Relaxed structures from a DFT study of the Si vacancy at the threading edge (a-type) dislocation in SiC (P63mc)

They can include metastable forms and reference structures, such as a clean host or a free molecule. Learned potentials proposed many of the starting structures, and made any amorphous part.

The defect in the perfect supercell (C240Si239, charge +1, net moment 1 μB), relaxed in r2SCAN:
479
Lattice="15.3883 -15.992 0 15.3883 15.992 0 0 0 10.0766" pbc="T T T"
Si 13.873 -13.304 0.03
Si 16.903 -13.304 0.03
Si 12.317 -10.655 0.009
Si 18.459 -10.656 0.009
Si 15.388 -10.639 0.015
Si 10.772 -7.992 0.002
Si 13.848 -7.985 0.006
Si 16.928 -7.985 0.006
Si 20.004 -7.993 0.002
Si 12.307 -5.325 0.001
Si 15.388 -5.324 0.002
Si 18.469 -5.325 0.001
Si 13.846 -2.663 0
Si 16.93 -2.663 0
Si 2.993 0.006 0.019
Si 6.116 0.002 -0.001
Si 24.66 0.002 -0.001
Si 27.783 0.006 0.019
Si 4.598 2.666 0.006
Si 7.681 2.664 0
Si 23.095 2.664 0
Si 26.179 2.666 0.006
Si 6.149 5.33 0.002
Si 24.627 5.33 0.002
C 15.388 -15.563 0.169
C 15.388 -15.912 1.706
C 13.884 13.341 1.841
C 16.892 13.341 1.841
C 13.851 -13.304 1.911
C 16.925 -13.304 1.911
C 12.312 -10.653 1.898
C 18.464 -10.653 1.898
C 15.388 -10.648 1.904
C 7.692 -7.995 1.886
C 10.77 -7.991 1.891
C 13.848 -7.988 1.895
C 16.928 -7.988 1.895
C 20.006 -7.991 1.891
C 6.147 -5.328 1.882
C 9.227 -5.327 1.887
C 12.307 -5.326 1.89
C 15.388 -5.325 1.891
C 18.469 -5.326 1.89
C 21.55 -5.327 1.887
C 24.629 -5.328 1.881
C 4.598 -2.659 1.879
C 7.68 -2.662 1.885
C 10.763 -2.663 1.887
C 13.846 -2.663 1.888
C 16.93 -2.663 1.888
C 20.013 -2.663 1.887
C 23.096 -2.662 1.885
C 26.178 -2.659 1.879
C 3.066 0.008 1.892
C 6.137 0.002 1.888
C 9.221 0 1.887
C 12.304 -0.001 1.887
C 15.388 -0.001 1.887
C 18.472 -0.001 1.887
C 21.556 0 1.887
C 24.64 0.002 1.888
C 27.71 0.008 1.892
C 4.608 2.669 1.894
C 7.686 2.665 1.889
C 10.766 2.663 1.886
C 13.847 2.661 1.885
C 16.929 2.661 1.885
C 20.011 2.663 1.886
C 23.091 2.665 1.889
C 26.169 2.669 1.894
C 6.152 5.332 1.89
C 9.23 5.329 1.886
C 12.308 5.325 1.883
C 15.388 5.324 1.882
C 18.468 5.325 1.883
C 21.546 5.329 1.886
C 24.624 5.332 1.89
C 7.696 7.997 1.886
C 10.774 7.994 1.881
C 13.849 7.988 1.878
C 16.927 7.988 1.878
C 20.003 7.994 1.881
C 12.319 10.661 1.874
C 15.388 10.651 1.871
C 18.457 10.661 1.874
Si 15.388 -14.184 2.525
Si 13.85 -11.531 2.539
Si 16.927 -11.531 2.539
Si 9.233 -8.882 2.52
Si 12.31 -8.876 2.526
Si 15.388 -8.871 2.53
Si 18.466 -8.876 2.526
Si 21.543 -8.882 2.52
Si 7.691 -6.218 2.516
Si 10.769 -6.214 2.52
Si 13.848 -6.211 2.523
Si 16.928 -6.211 2.523
Si 20.008 -6.214 2.52
Si 23.085 -6.218 2.516
Si 6.146 -3.553 2.513
Si 9.225 -3.551 2.517
Si 21.551 -3.551 2.517
Si 24.63 -3.553 2.513
Si 12.306 -3.549 2.52
Si 15.388 -3.549 2.52
Si 18.47 -3.549 2.52
Si 1.509 -0.854 2.453
Si 4.602 -0.883 2.52
Si 7.682 -0.885 2.517
Si 10.764 -0.887 2.518
Si 13.847 -0.887 2.518
Si 16.93 -0.887 2.518
Si 20.012 -0.887 2.518
Si 23.094 -0.885 2.517
Si 26.174 -0.883 2.52
Si 29.267 -0.854 2.453
Si 3.071 1.79 2.529
Si 6.147 1.78 2.522
Si 9.226 1.777 2.518
Si 12.306 1.775 2.517
Si 15.388 1.774 2.517
Si 18.47 1.775 2.517
Si 21.55 1.777 2.518
Si 24.629 1.78 2.522
Si 27.706 1.79 2.529
Si 4.613 4.448 2.525
Si 7.69 4.443 2.52
Si 10.768 4.438 2.516
Si 13.848 4.436 2.515
Si 16.928 4.436 2.515
Si 20.008 4.438 2.516
Si 23.086 4.443 2.52
Si 26.163 4.448 2.525
Si 9.232 7.106 2.516
Si 12.309 7.099 2.512
Si 15.388 7.097 2.511
Si 18.468 7.099 2.512
Si 21.545 7.105 2.516
Si 10.773 9.769 2.51
Si 13.85 9.759 2.506
Si 16.927 9.759 2.506
Si 20.003 9.769 2.511
Si 12.319 12.439 2.493
Si 15.388 12.424 2.498
Si 18.458 12.439 2.493
C 15.388 -14.223 4.432
C 13.852 -11.549 4.434
C 16.924 -11.549 4.434
C 9.233 -8.883 4.415
C 12.311 -8.881 4.42
C 15.388 -8.878 4.423
C 18.465 -8.881 4.42
C 21.543 -8.883 4.415
C 7.689 -6.218 4.411
C 10.768 -6.216 4.415
C 13.848 -6.213 4.418
C 16.928 -6.213 4.418
C 20.008 -6.216 4.415
C 23.087 -6.217 4.411
C 6.142 -3.552 4.408
C 9.223 -3.551 4.412
C 21.553 -3.551 4.412
C 24.634 -3.551 4.408
C 12.305 -3.55 4.415
C 15.388 -3.549 4.415
C 18.471 -3.55 4.415
C 1.516 -0.884 4.373
C 4.597 -0.884 4.417
C 7.68 -0.886 4.413
C 10.763 -0.886 4.413
C 13.846 -0.886 4.413
C 16.93 -0.886 4.413
C 20.013 -0.886 4.413
C 23.096 -0.886 4.413
C 26.179 -0.884 4.417
C 29.261 -0.884 4.373
C 3.07 1.78 4.423
C 6.146 1.779 4.416
C 9.225 1.777 4.413
C 12.306 1.776 4.412
C 15.388 1.776 4.411
C 18.47 1.776 4.412
C 21.551 1.777 4.413
C 24.63 1.779 4.416
C 27.707 1.78 4.423
C 4.612 4.444 4.42
C 7.69 4.442 4.414
C 10.768 4.44 4.411
C 13.848 4.438 4.409
C 16.928 4.438 4.409
C 20.008 4.44 4.411
C 23.087 4.442 4.414
C 26.164 4.444 4.42
C 9.232 7.106 4.41
C 12.309 7.102 4.406
C 15.388 7.1 4.405
C 18.467 7.102 4.406
C 21.544 7.106 4.41
C 10.775 9.771 4.404
C 13.85 9.763 4.398
C 16.926 9.763 4.398
C 20.001 9.771 4.404
C 12.325 12.439 4.392
C 15.388 12.426 4.389
C 18.452 12.439 4.393
Si 12.312 -10.657 5.048
Si 18.465 -10.656 5.048
Si 7.693 -7.996 5.036
Si 10.771 -7.993 5.041
Si 13.849 -7.989 5.044
Si 16.928 -7.989 5.044
Si 20.005 -7.993 5.041
Si 6.151 -5.331 5.031
Si 9.229 -5.328 5.037
Si 12.308 -5.326 5.04
Si 15.388 -5.325 5.041
Si 18.468 -5.326 5.04
Si 21.548 -5.328 5.037
Si 24.625 -5.331 5.031
Si 4.606 -2.663 5.028
Si 7.685 -2.663 5.034
Si 10.765 -2.663 5.037
Si 13.847 -2.663 5.038
Si 16.929 -2.663 5.038
Si 20.011 -2.663 5.037
Si 23.091 -2.663 5.034
Si 26.17 -2.663 5.028
Si 3.057 0.008 5.035
Si 6.143 0.004 5.039
Si 9.224 0.001 5.037
Si 12.306 0 5.036
Si 15.388 -0.001 5.036
Si 18.47 0 5.036
Si 21.552 0.001 5.037
Si 24.633 0.004 5.039
Si 27.72 0.008 5.035
Si 4.612 2.67 5.044
Si 7.689 2.666 5.038
Si 10.767 2.663 5.036
Si 13.848 2.661 5.035
Si 16.929 2.661 5.035
Si 20.009 2.663 5.036
Si 23.088 2.666 5.038
Si 26.164 2.67 5.044
Si 6.153 5.333 5.04
Si 9.23 5.328 5.035
Si 12.308 5.324 5.032
Si 15.388 5.322 5.031
Si 18.468 5.324 5.032
Si 21.546 5.328 5.035
Si 24.623 5.333 5.04
Si 7.695 7.996 5.036
Si 10.771 7.991 5.03
Si 13.848 7.983 5.027
Si 16.928 7.983 5.027
Si 20.005 7.99 5.03
Si 15.388 10.644 5.016
Si 12.314 10.653 5.019
Si 18.463 10.653 5.019
Si 13.861 13.327 4.999
Si 16.916 13.327 4.999
Si 15.388 15.984 5.038
Si 13.852 -13.326 5.06
Si 16.925 -13.326 5.06
Si 15.388 -10.653 5.053
C 12.316 -10.663 6.937
C 15.388 -10.656 6.939
C 18.461 -10.663 6.937
C 7.694 -7.997 6.925
C 10.772 -7.995 6.93
C 13.849 -7.991 6.933
C 16.927 -7.991 6.933
C 20.005 -7.995 6.93
C 6.149 -5.331 6.921
C 9.227 -5.329 6.926
C 12.307 -5.327 6.928
C 15.388 -5.326 6.929
C 18.469 -5.327 6.928
C 21.549 -5.329 6.925
C 24.627 -5.331 6.921
C 4.6 -2.667 6.919
C 7.681 -2.664 6.924
C 10.763 -2.663 6.926
C 13.846 -2.663 6.927
C 16.93 -2.663 6.927
C 20.013 -2.663 6.926
C 23.096 -2.664 6.924
C 26.176 -2.667 6.919
C 3.041 0.003 6.943
C 6.134 0.002 6.928
C 9.219 0 6.926
C 12.304 -0.001 6.925
C 15.388 -0.001 6.925
C 18.472 -0.001 6.925
C 21.557 0 6.926
C 24.642 0.002 6.928
C 27.735 0.003 6.943
C 4.604 2.665 6.932
C 7.684 2.664 6.927
C 10.765 2.662 6.924
C 13.847 2.661 6.923
C 16.929 2.661 6.923
C 20.011 2.662 6.924
C 23.092 2.664 6.927
C 26.172 2.665 6.932
C 6.15 5.33 6.929
C 9.228 5.328 6.924
C 12.307 5.324 6.921
C 15.388 5.323 6.92
C 18.469 5.324 6.921
C 21.548 5.328 6.924
C 24.626 5.33 6.929
C 7.694 7.995 6.925
C 10.77 7.99 6.919
C 13.848 7.985 6.915
C 16.928 7.985 6.915
C 20.006 7.99 6.919
C 15.388 10.643 6.904
C 12.31 10.651 6.909
C 18.466 10.651 6.909
C 13.849 13.305 6.912
C 16.928 13.305 6.912
C 13.862 -13.342 6.957
C 16.915 -13.342 6.957
C 15.388 15.948 6.964
Si 4.611 -4.446 7.546
Si 26.165 -4.446 7.546
Si 3.068 -1.775 7.543
Si 27.709 -1.775 7.543
Si 13.848 6.206 7.55
Si 16.929 6.206 7.55
Si 12.309 8.871 7.545
Si 15.388 8.863 7.542
Si 18.467 8.871 7.545
Si 13.848 11.518 7.527
Si 16.928 11.518 7.528
Si 15.388 14.158 7.512
Si 12.319 -12.439 7.569
Si 15.388 -12.426 7.578
Si 18.457 -12.439 7.569
Si 10.774 -9.772 7.563
Si 13.85 -9.765 7.567
Si 16.926 -9.765 7.567
Si 20.002 -9.772 7.563
Si 9.232 -7.107 7.558
Si 12.309 -7.103 7.561
Si 15.388 -7.101 7.563
Si 18.467 -7.103 7.561
Si 21.544 -7.107 7.557
Si 7.689 -4.442 7.554
Si 10.767 -4.44 7.558
Si 13.848 -4.439 7.559
Si 16.929 -4.439 7.559
Si 20.009 -4.44 7.557
Si 23.088 -4.442 7.554
Si 6.142 -1.775 7.551
Si 9.223 -1.776 7.556
Si 12.305 -1.777 7.557
Si 15.388 -1.777 7.557
Si 18.471 -1.777 7.557
Si 21.553 -1.776 7.556
Si 24.634 -1.775 7.551
Si 1.493 0.876 7.619
Si 4.593 0.89 7.559
Si 7.679 0.889 7.557
Si 10.763 0.886 7.556
Si 13.846 0.885 7.556
Si 16.93 0.885 7.556
Si 20.013 0.886 7.556
Si 23.097 0.889 7.557
Si 26.184 0.89 7.559
Si 29.283 0.876 7.619
Si 12.306 3.547 7.554
Si 15.388 3.546 7.553
Si 18.47 3.547 7.554
Si 6.147 3.553 7.56
Si 9.226 3.55 7.556
Si 21.55 3.55 7.556
Si 24.629 3.553 7.56
Si 7.691 6.218 7.557
Si 10.768 6.212 7.553
Si 20.008 6.212 7.553
Si 23.085 6.217 7.557
Si 9.233 8.881 7.552
Si 21.543 8.881 7.552
C 4.602 -4.442 9.443
C 7.684 -4.44 9.448
C 23.092 -4.44 9.448
C 26.174 -4.442 9.442
C 3.01 -1.772 9.437
C 6.122 -1.775 9.447
C 24.655 -1.775 9.447
C 27.766 -1.772 9.437
C 12.305 3.547 9.449
C 15.388 3.546 9.448
C 18.471 3.547 9.449
C 10.769 6.214 9.447
C 13.847 6.207 9.444
C 16.929 6.207 9.444
C 20.007 6.214 9.447
C 9.236 8.884 9.447
C 12.313 8.876 9.44
C 15.388 8.862 9.438
C 18.463 8.876 9.441
C 21.541 8.884 9.447
C 13.864 11.521 9.422
C 16.913 11.521 9.422
C 12.326 -12.441 9.463
C 15.388 -12.411 9.471
C 18.45 -12.441 9.463
C 10.776 -9.773 9.457
C 13.849 -9.762 9.462
C 16.927 -9.762 9.462
C 20 -9.773 9.457
C 9.231 -7.106 9.452
C 12.308 -7.102 9.456
C 15.388 -7.101 9.457
C 18.468 -7.102 9.456
C 21.545 -7.106 9.452
C 10.765 -4.44 9.452
C 13.847 -4.439 9.454
C 16.929 -4.439 9.454
C 20.011 -4.44 9.452
C 9.215 -1.777 9.45
C 12.303 -1.777 9.452
C 15.388 -1.778 9.452
C 18.474 -1.777 9.452
C 21.561 -1.777 9.45
C 4.548 0.885 9.454
C 7.663 0.885 9.453
C 10.757 0.885 9.451
C 13.845 0.884 9.45
C 16.931 0.884 9.45
C 20.019 0.885 9.451
C 23.113 0.885 9.453
C 26.228 0.885 9.454
C 6.14 3.549 9.455
C 9.223 3.549 9.451
C 21.553 3.549 9.451
C 24.636 3.549 9.455
C 7.69 6.217 9.452
C 23.086 6.217 9.452
C 1.351 0.858 9.559
C 29.425 0.858 9.559
Si 13.861 13.268 10.043
Si 16.915 13.268 10.043
Si 7.695 -7.997 10.074
Si 6.151 -5.332 10.07
Si 9.228 -5.328 10.075
Si 21.548 -5.328 10.075
Si 24.625 -5.332 10.07
Si 4.591 -2.669 10.071
Si 7.677 -2.664 10.073
Si 10.762 -2.663 10.075
Si 20.014 -2.663 10.075
Si 23.1 -2.664 10.073
Si 26.186 -2.669 10.071
Si 9.214 -0.001 10.075
Si 12.303 -0.002 10.075
Si 15.388 -0.002 10.075
Si 18.474 -0.002 10.075
Si 21.562 -0.001 10.075
Si 10.764 2.661 10.074
Si 13.847 2.659 10.073
Si 16.93 2.659 10.073
Si 20.012 2.661 10.074
Si 9.228 5.326 10.074
Si 12.306 5.321 10.071
Si 15.388 5.32 10.07
Si 18.47 5.321 10.071
Si 21.549 5.326 10.074
Si 7.693 7.995 10.074
Si 10.769 7.989 10.07
Si 13.847 7.978 10.066
Si 16.929 7.978 10.066
Si 20.007 7.989 10.07
Si 12.307 10.645 10.065
Si 15.388 10.622 10.062
Si 18.47 10.645 10.065

The defect in the perfect supercell (C240Si239, charge -1, net moment 1 μB), relaxed in r2SCAN:
479
Lattice="15.3883 -15.992 0 15.3883 15.992 0 0 0 10.0766" pbc="T T T"
Si 13.877 -13.313 0.024
Si 16.903 -13.31 0.021
Si 12.317 -10.659 0.006
Si 18.459 -10.658 0.005
Si 15.388 -10.642 0.011
Si 13.846 -7.986 0.003
Si 16.928 -7.986 0.004
Si 20.006 -7.992 0.003
Si 15.387 -5.324 0.001
Si 18.472 -5.324 0.002
Si 21.554 -5.326 0.003
Si 24.636 -5.327 0.005
Si 16.933 -2.662 0
Si 20.023 -2.662 0.002
Si 23.121 -2.663 0.006
Si 26.247 -2.668 0.012
Si 2.974 -0.023 0
Si 18.478 -0.001 0
Si 21.571 -0.001 0.003
Si 24.678 -0.004 0.009
Si 27.814 -0.022 0.026
Si 4.592 2.659 -0.001
Si 23.1 2.662 0.003
Si 26.188 2.656 0.008
Si 6.148 5.328 0.001
Si 24.627 5.328 0
Si 7.697 7.996 0.002
Si 10.772 7.987 0
Si 12.316 10.649 0.002
Si 14.03 13.232 0.102
C 15.392 -15.565 0.161
C 15.384 -15.923 1.702
C 16.883 13.345 1.838
C 13.85 -13.305 1.905
C 16.924 -13.303 1.901
C 12.312 -10.652 1.895
C 18.463 -10.652 1.895
C 15.387 -10.646 1.9
C 7.689 -7.993 1.882
C 10.768 -7.99 1.888
C 13.847 -7.986 1.892
C 16.927 -7.986 1.893
C 20.006 -7.99 1.892
C 6.14 -5.325 1.872
C 9.222 -5.326 1.882
C 12.304 -5.324 1.887
C 15.387 -5.324 1.89
C 18.47 -5.324 1.891
C 21.55 -5.327 1.892
C 24.628 -5.33 1.894
C 4.59 -2.655 1.86
C 7.674 -2.661 1.877
C 10.76 -2.662 1.884
C 13.845 -2.662 1.887
C 16.931 -2.662 1.889
C 20.015 -2.662 1.891
C 23.098 -2.663 1.895
C 26.176 -2.665 1.9
C 3.062 0.009 1.879
C 6.133 0.003 1.881
C 9.218 0 1.883
C 12.303 -0.001 1.885
C 15.389 -0.001 1.887
C 18.474 -0.001 1.889
C 21.559 0 1.892
C 24.645 0.001 1.898
C 27.714 0.004 1.902
C 4.606 2.67 1.888
C 7.683 2.664 1.886
C 10.764 2.661 1.886
C 13.847 2.66 1.885
C 16.93 2.661 1.886
C 20.013 2.663 1.888
C 23.093 2.665 1.892
C 26.172 2.667 1.897
C 6.151 5.332 1.89
C 9.228 5.327 1.888
C 12.307 5.323 1.886
C 15.388 5.323 1.883
C 18.468 5.325 1.882
C 21.546 5.331 1.885
C 24.624 5.333 1.889
C 7.694 7.997 1.891
C 10.769 7.989 1.889
C 13.847 7.985 1.883
C 16.924 7.988 1.876
C 19.998 7.998 1.875
C 12.31 10.655 1.893
C 15.381 10.653 1.871
C 18.445 10.667 1.856
C 13.823 13.309 1.96
Si 1.508 -0.878 2.444
Si 15.388 -14.197 2.516
Si 13.85 -11.538 2.535
Si 16.925 -11.538 2.534
Si 9.229 -8.881 2.517
Si 12.307 -8.877 2.523
Si 15.387 -8.873 2.527
Si 18.466 -8.877 2.524
Si 21.544 -8.883 2.522
Si 7.679 -6.213 2.509
Si 10.762 -6.213 2.516
Si 13.845 -6.211 2.521
Si 16.929 -6.211 2.523
Si 20.01 -6.213 2.523
Si 23.09 -6.217 2.523
Si 24.639 -3.551 2.526
Si 6.125 -3.546 2.499
Si 9.214 -3.548 2.511
Si 12.302 -3.548 2.517
Si 15.388 -3.548 2.52
Si 18.473 -3.548 2.521
Si 21.558 -3.549 2.523
Si 4.587 -0.887 2.507
Si 7.672 -0.886 2.51
Si 10.759 -0.886 2.514
Si 13.845 -0.886 2.517
Si 16.931 -0.886 2.519
Si 20.017 -0.886 2.521
Si 23.103 -0.886 2.525
Si 26.186 -0.891 2.534
Si 29.263 -0.882 2.479
Si 3.065 1.78 2.518
Si 6.14 1.776 2.516
Si 9.222 1.776 2.516
Si 12.305 1.776 2.516
Si 15.389 1.776 2.517
Si 18.472 1.777 2.518
Si 21.555 1.777 2.521
Si 24.636 1.777 2.526
Si 27.712 1.779 2.532
Si 4.611 4.444 2.522
Si 7.688 4.44 2.519
Si 10.767 4.438 2.517
Si 13.848 4.438 2.515
Si 16.928 4.439 2.514
Si 20.008 4.441 2.515
Si 23.086 4.443 2.519
Si 26.165 4.444 2.525
Si 9.232 7.104 2.52
Si 12.31 7.102 2.517
Si 15.387 7.103 2.511
Si 18.462 7.106 2.509
Si 21.537 7.111 2.511
Si 10.778 9.768 2.522
Si 13.85 9.767 2.513
Si 16.917 9.773 2.499
Si 19.985 9.782 2.496
Si 12.31 12.431 2.55
Si 15.386 12.439 2.515
Si 18.427 12.458 2.461
C 15.39 -14.216 4.413
C 13.852 -11.547 4.431
C 16.925 -11.544 4.429
C 9.232 -8.883 4.412
C 12.31 -8.88 4.418
C 15.388 -8.875 4.421
C 18.465 -8.878 4.419
C 21.543 -8.882 4.417
C 7.687 -6.217 4.404
C 10.766 -6.214 4.412
C 13.847 -6.211 4.416
C 16.929 -6.211 4.418
C 20.009 -6.213 4.418
C 23.088 -6.218 4.418
C 6.143 -3.55 4.397
C 24.637 -3.551 4.424
C 9.222 -3.549 4.407
C 12.305 -3.548 4.412
C 15.389 -3.547 4.415
C 18.473 -3.548 4.417
C 21.556 -3.549 4.42
C 1.519 -0.88 4.358
C 4.596 -0.885 4.407
C 7.678 -0.885 4.407
C 10.762 -0.886 4.41
C 13.847 -0.886 4.412
C 16.931 -0.885 4.414
C 20.016 -0.885 4.417
C 23.101 -0.886 4.421
C 26.186 -0.889 4.433
C 29.265 -0.884 4.391
C 3.07 1.782 4.413
C 6.145 1.779 4.411
C 9.224 1.777 4.41
C 12.306 1.776 4.411
C 15.389 1.776 4.412
C 18.471 1.776 4.413
C 21.553 1.777 4.416
C 24.634 1.777 4.421
C 27.71 1.777 4.428
C 4.611 4.446 4.417
C 7.688 4.441 4.413
C 10.767 4.438 4.412
C 13.847 4.437 4.41
C 16.928 4.438 4.409
C 20.009 4.439 4.41
C 23.087 4.441 4.414
C 26.165 4.443 4.42
C 9.23 7.104 4.415
C 12.308 7.1 4.411
C 15.387 7.099 4.406
C 18.466 7.101 4.403
C 21.543 7.106 4.406
C 10.773 9.765 4.416
C 13.847 9.761 4.406
C 16.925 9.762 4.394
C 20 9.769 4.391
C 12.313 12.425 4.436
C 15.394 12.416 4.4
C 18.469 12.428 4.353
Si 12.314 -10.659 5.046
Si 15.389 -10.655 5.049
Si 18.463 -10.658 5.045
Si 7.69 -7.994 5.031
Si 10.769 -7.992 5.037
Si 13.848 -7.989 5.042
Si 16.927 -7.989 5.043
Si 20.006 -7.992 5.042
Si 6.142 -5.327 5.022
Si 9.223 -5.327 5.031
Si 12.305 -5.325 5.036
Si 15.388 -5.324 5.039
Si 18.471 -5.325 5.041
Si 21.552 -5.327 5.042
Si 24.632 -5.33 5.043
Si 4.594 -2.668 5.016
Si 7.676 -2.663 5.028
Si 10.761 -2.662 5.033
Si 13.846 -2.662 5.036
Si 16.931 -2.662 5.039
Si 20.017 -2.662 5.041
Si 23.102 -2.663 5.046
Si 0.009 -0.009 5.041
Si 3.046 0.001 5.028
Si 6.133 0 5.032
Si 9.217 0 5.033
Si 12.303 0 5.035
Si 15.389 0.001 5.036
Si 18.474 0.001 5.038
Si 21.56 0.001 5.042
Si 24.646 -0.001 5.049
Si 4.606 2.666 5.038
Si 7.683 2.664 5.035
Si 10.764 2.663 5.035
Si 13.847 2.663 5.035
Si 16.93 2.664 5.035
Si 20.012 2.664 5.037
Si 23.094 2.664 5.041
Si 26.173 2.664 5.047
Si 6.151 5.331 5.039
Si 9.228 5.328 5.037
Si 12.307 5.326 5.035
Si 15.388 5.327 5.032
Si 18.468 5.328 5.031
Si 21.547 5.33 5.034
Si 24.625 5.331 5.039
Si 7.696 7.997 5.04
Si 10.772 7.991 5.038
Si 13.848 7.991 5.032
Si 16.926 7.992 5.025
Si 20.001 7.997 5.025
Si 12.315 10.653 5.045
Si 15.388 10.652 5.024
Si 18.46 10.663 5.006
Si 13.876 13.32 5.036
Si 16.935 13.317 4.975
Si 13.861 -13.333 5.056
Si 16.922 -13.331 5.051
Si 26.185 -2.668 5.061
Si 27.736 -0.003 5.053
C 16.979 13.289 6.816
C 16.92 -13.333 6.949
C 12.316 -10.662 6.935
C 15.389 -10.652 6.936
C 18.463 -10.658 6.934
C 7.692 -7.996 6.921
C 10.77 -7.994 6.927
C 13.848 -7.989 6.93
C 16.928 -7.988 6.931
C 20.006 -7.992 6.931
C 6.146 -5.33 6.912
C 9.225 -5.328 6.921
C 12.306 -5.326 6.926
C 15.388 -5.325 6.928
C 18.471 -5.325 6.93
C 21.552 -5.327 6.931
C 24.632 -5.33 6.932
C 4.604 -2.665 6.909
C 7.68 -2.662 6.918
C 10.762 -2.663 6.923
C 13.847 -2.662 6.926
C 16.932 -2.662 6.928
C 20.018 -2.662 6.931
C 23.106 -2.662 6.936
C 3.043 0.004 6.93
C 6.133 0.003 6.921
C 9.218 0 6.922
C 12.303 -0.001 6.924
C 15.389 -0.001 6.925
C 18.475 0 6.927
C 21.562 0 6.931
C 24.651 0 6.938
C 4.605 2.666 6.926
C 7.683 2.664 6.924
C 10.764 2.661 6.924
C 13.847 2.66 6.924
C 16.93 2.661 6.924
C 20.014 2.662 6.926
C 23.096 2.663 6.93
C 26.177 2.661 6.935
C 6.151 5.331 6.929
C 9.228 5.326 6.926
C 12.307 5.323 6.924
C 15.388 5.322 6.921
C 18.469 5.324 6.92
C 21.548 5.327 6.923
C 24.627 5.329 6.929
C 7.696 7.996 6.929
C 10.771 7.988 6.927
C 13.847 7.983 6.921
C 16.926 7.984 6.913
C 20.004 7.99 6.914
C 12.317 10.647 6.928
C 15.387 10.642 6.904
C 18.466 10.647 6.894
C 13.889 13.31 6.922
C 15.406 15.968 6.917
C 13.867 -13.341 6.953
C 26.198 -2.662 6.951
C 27.749 -0.004 6.958
Si 4.597 -4.44 7.538
Si 7.679 -4.439 7.547
Si 3.047 -1.787 7.545
Si 6.13 -1.777 7.546
Si 16.928 6.213 7.549
Si 20.006 6.217 7.55
Si 15.388 8.876 7.548
Si 18.461 8.883 7.539
Si 21.536 8.887 7.546
Si 16.926 11.545 7.513
Si 12.328 -12.445 7.567
Si 15.392 -12.43 7.573
Si 18.456 -12.44 7.563
Si 10.775 -9.773 7.56
Si 13.851 -9.767 7.564
Si 16.927 -9.766 7.564
Si 20.002 -9.771 7.562
Si 9.227 -7.105 7.553
Si 12.307 -7.103 7.558
Si 15.388 -7.101 7.561
Si 18.469 -7.102 7.561
Si 21.548 -7.105 7.561
Si 10.762 -4.439 7.553
Si 13.846 -4.439 7.557
Si 16.93 -4.438 7.559
Si 20.014 -4.439 7.561
Si 23.098 -4.44 7.563
Si 26.181 -4.444 7.565
Si 9.216 -1.777 7.551
Si 12.302 -1.777 7.554
Si 15.389 -1.776 7.557
Si 18.476 -1.776 7.559
Si 21.565 -1.776 7.562
Si 24.66 -1.778 7.571
Si 27.774 -1.791 7.585
Si 1.487 0.87 7.605
Si 4.582 0.883 7.553
Si 7.671 0.886 7.553
Si 10.759 0.885 7.554
Si 13.846 0.885 7.555
Si 16.932 0.886 7.556
Si 20.02 0.886 7.559
Si 23.109 0.885 7.563
Si 26.205 0.879 7.57
Si 29.312 0.86 7.61
Si 9.223 3.549 7.556
Si 12.305 3.548 7.555
Si 15.389 3.548 7.554
Si 18.472 3.55 7.554
Si 24.637 3.549 7.562
Si 6.143 3.551 7.557
Si 21.554 3.551 7.557
Si 7.691 6.218 7.559
Si 10.768 6.213 7.557
Si 13.848 6.211 7.553
Si 23.085 6.218 7.555
Si 9.239 8.884 7.561
Si 12.313 8.877 7.56
Si 13.861 11.542 7.556
Si 15.5 14.166 7.571
C 9.227 -7.104 9.448
C 4.585 -4.434 9.431
C 7.675 -4.438 9.442
C 10.761 -4.439 9.448
C 2.94 -1.777 9.429
C 6.102 -1.776 9.439
C 9.208 -1.777 9.446
C 12.3 -1.778 9.45
C 4.542 0.885 9.447
C 7.66 0.884 9.448
C 10.755 0.883 9.449
C 13.845 0.883 9.45
C 12.304 3.544 9.45
C 15.389 3.544 9.449
C 18.473 3.546 9.449
C 13.845 6.203 9.448
C 16.929 6.207 9.444
C 20.005 6.219 9.445
C 23.086 6.218 9.45
C 15.383 8.856 9.441
C 18.451 8.893 9.434
C 21.534 8.889 9.441
C 13.841 11.498 9.44
C 16.872 11.553 9.398
C 12.328 -12.44 9.461
C 15.388 -12.405 9.466
C 18.451 -12.436 9.457
C 10.775 -9.771 9.455
C 13.848 -9.759 9.459
C 16.927 -9.759 9.459
C 20.001 -9.77 9.456
C 12.306 -7.1 9.453
C 15.387 -7.099 9.456
C 18.468 -7.1 9.456
C 21.546 -7.104 9.456
C 13.845 -4.439 9.452
C 16.93 -4.438 9.454
C 20.013 -4.439 9.456
C 23.096 -4.44 9.458
C 26.176 -4.444 9.459
C 15.389 -1.778 9.452
C 18.478 -1.777 9.454
C 21.571 -1.777 9.457
C 24.68 -1.779 9.465
C 27.849 -1.797 9.479
C 16.933 0.883 9.451
C 20.023 0.884 9.454
C 23.121 0.883 9.459
C 26.242 0.876 9.464
C 6.139 3.55 9.453
C 9.221 3.547 9.451
C 21.555 3.55 9.452
C 24.64 3.547 9.457
C 7.689 6.217 9.454
C 10.766 6.208 9.452
C 9.236 8.884 9.456
C 12.306 8.866 9.454
C 1.35 0.869 9.55
C 29.432 0.859 9.555
Si 18.42 10.692 10.046
Si 16.55 13.358 9.961
Si 10.767 -7.992 10.075
Si 6.127 -5.319 10.061
Si 9.216 -5.325 10.069
Si 12.302 -5.324 10.075
Si 4.52 -2.651 10.051
Si 7.654 -2.66 10.065
Si 10.753 -2.662 10.071
Si 13.844 -2.663 10.074
Si 6.101 -0.003 10.067
Si 9.207 -0.002 10.07
Si 12.3 -0.002 10.073
Si 15.389 -0.001 10.074
Si 7.677 2.66 10.074
Si 10.761 2.66 10.073
Si 13.846 2.66 10.073
Si 16.931 2.661 10.073
Si 20.015 2.662 10.075
Si 9.227 5.324 10.075
Si 12.306 5.322 10.073
Si 15.388 5.323 10.07
Si 18.468 5.326 10.069
Si 21.546 5.331 10.072
Si 13.847 7.982 10.071
Si 16.923 7.989 10.063
Si 19.991 8.005 10.063
Si 23.074 8 10.069
Si 15.379 10.64 10.052
